Relaxed structures from a DFT study of the reaction H* + H* → H2(g) (recombinative desorption; both atoms leave one Ge atom) with both atoms from the first of two neighbouring top atoms that aren't dimerised (GeH-H and GeH-H) on H-covered Ge(001)-2×1, strained by −1.5% in its plane

They can include metastable forms and reference structures, such as a clean host or a free molecule. Learned potentials proposed many of the starting structures, and made any amorphous part.

A slab (Ge112H50), relaxed in r2SCAN+rVV10 with the first 64 atoms held:
162
Lattice="15.761 0 0 0 15.761 0 0 0 25" pbc="T T F"
H 1.97 0.81 6
H 5.91 0.81 6
H 9.851 0.81 6
H 13.791 0.81 6
H 1.97 3.13 6
H 5.91 3.13 6
H 9.851 3.13 6
H 13.791 3.13 6
H 1.97 4.751 6
H 5.91 4.751 6
H 9.851 4.751 6
H 13.791 4.751 6
H 1.97 7.07 6
H 5.91 7.07 6
H 9.851 7.07 6
H 13.791 7.07 6
H 1.97 8.691 6
H 5.91 8.691 6
H 9.851 8.691 6
H 13.791 8.691 6
H 1.97 11.01 6
H 5.91 11.01 6
H 9.851 11.01 6
H 13.791 11.01 6
H 1.97 12.631 6
H 5.91 12.631 6
H 9.851 12.631 6
H 13.791 12.631 6
H 1.97 14.951 6
H 5.91 14.951 6
H 9.851 14.951 6
H 13.791 14.951 6
Ge 1.97 1.97 7.013
Ge 5.91 1.97 7.013
Ge 9.851 1.97 7.013
Ge 13.791 1.97 7.013
Ge 1.97 5.91 7.013
Ge 5.91 5.91 7.013
Ge 9.851 5.91 7.013
Ge 13.791 5.91 7.013
Ge 1.97 9.851 7.013
Ge 5.91 9.851 7.013
Ge 9.851 9.851 7.013
Ge 13.791 9.851 7.013
Ge 1.97 13.791 7.013
Ge 5.91 13.791 7.013
Ge 9.851 13.791 7.013
Ge 13.791 13.791 7.013
Ge 0 1.97 8.442
Ge 3.94 1.97 8.442
Ge 7.88 1.97 8.442
Ge 11.821 1.97 8.442
Ge 0 5.91 8.442
Ge 3.94 5.91 8.442
Ge 7.88 5.91 8.442
Ge 11.821 5.91 8.442
Ge 0 9.851 8.442
Ge 3.94 9.851 8.442
Ge 7.88 9.851 8.442
Ge 11.821 9.851 8.442
Ge 0 13.791 8.442
Ge 3.94 13.791 8.442
Ge 7.88 13.791 8.442
Ge 11.821 13.791 8.442
Ge 3.972 0 9.866
Ge 7.848 0 9.865
Ge 11.853 0 9.865
Ge 15.73 0 9.866
Ge 3.964 3.936 9.856
Ge 7.864 3.945 9.875
Ge 11.836 3.944 9.875
Ge 15.737 3.936 9.856
Ge 3.97 7.88 9.864
Ge 7.842 7.881 9.865
Ge 11.859 7.88 9.865
Ge 15.731 7.881 9.864
Ge 3.964 11.825 9.856
Ge 7.865 11.817 9.875
Ge 11.837 11.816 9.875
Ge 15.737 11.825 9.856
Ge 1.97 0 11.212
Ge 9.85 0 11.21
Ge 1.97 3.939 11.211
Ge 1.97 7.88 11.212
Ge 9.85 7.881 11.201
Ge 1.97 11.822 11.211
Ge 5.902 3.924 11.348
Ge 13.799 3.924 11.348
Ge 9.85 3.979 11.265
Ge 5.902 11.837 11.348
Ge 9.851 11.782 11.266
Ge 13.799 11.837 11.348
Ge 5.911 0 11.375
Ge 13.79 0 11.375
Ge 5.905 7.881 11.375
Ge 13.796 7.88 11.375
Ge 1.97 1.97 12.594
Ge 9.85 1.972 12.598
Ge 1.97 5.909 12.592
Ge 1.97 9.852 12.592
Ge 1.97 13.791 12.595
Ge 9.85 13.789 12.598
Ge 9.851 5.979 12.663
Ge 9.85 9.782 12.663
Ge 5.91 1.972 12.845
Ge 13.791 1.971 12.845
Ge 5.898 5.879 12.812
Ge 13.803 5.879 12.812
Ge 5.898 9.882 12.812
Ge 13.803 9.881 12.812
Ge 5.91 13.79 12.845
Ge 13.791 13.789 12.845
Ge 0.102 5.906 14.149
Ge 3.837 5.906 14.148
Ge 0.102 9.854 14.148
Ge 3.837 9.855 14.148
Ge 0.107 1.971 14.158
Ge 3.833 1.971 14.158
Ge 7.988 1.971 14.161
Ge 11.713 1.97 14.161
Ge 7.937 5.906 14.165
Ge 11.764 5.906 14.164
Ge 7.936 9.855 14.164
Ge 11.764 9.855 14.165
Ge 0.107 13.79 14.158
Ge 3.833 13.79 14.159
Ge 7.988 13.791 14.161
Ge 11.713 13.79 14.161
Ge 0.726 0 15.44
Ge 3.214 0 15.44
Ge 8.606 0 15.446
Ge 11.095 0 15.447
Ge 0.726 3.943 15.439
Ge 3.214 3.943 15.439
Ge 8.605 3.945 15.445
Ge 11.097 3.944 15.444
Ge 0.726 7.88 15.423
Ge 3.214 7.88 15.423
Ge 0.726 11.818 15.439
Ge 3.214 11.818 15.439
Ge 8.604 11.817 15.444
Ge 11.096 11.817 15.445
Ge 7.736 7.881 15.552
Ge 11.965 7.88 15.552
H 6.32 7.881 16.148
H 13.382 7.88 16.147
H 8.722 7.882 16.723
H 10.98 7.879 16.723
H 0.168 -0.001 16.873
H 3.771 0.001 16.874
H 8.049 0 16.879
H 11.653 0 16.879
H 0.167 3.944 16.871
H 3.773 3.945 16.871
H 8.055 3.938 16.88
H 11.648 3.938 16.879
H 0.181 7.88 16.861
H 3.759 7.881 16.861
H 0.166 11.815 16.871
H 3.772 11.817 16.872
H 8.053 11.823 16.88
H 11.647 11.823 16.88
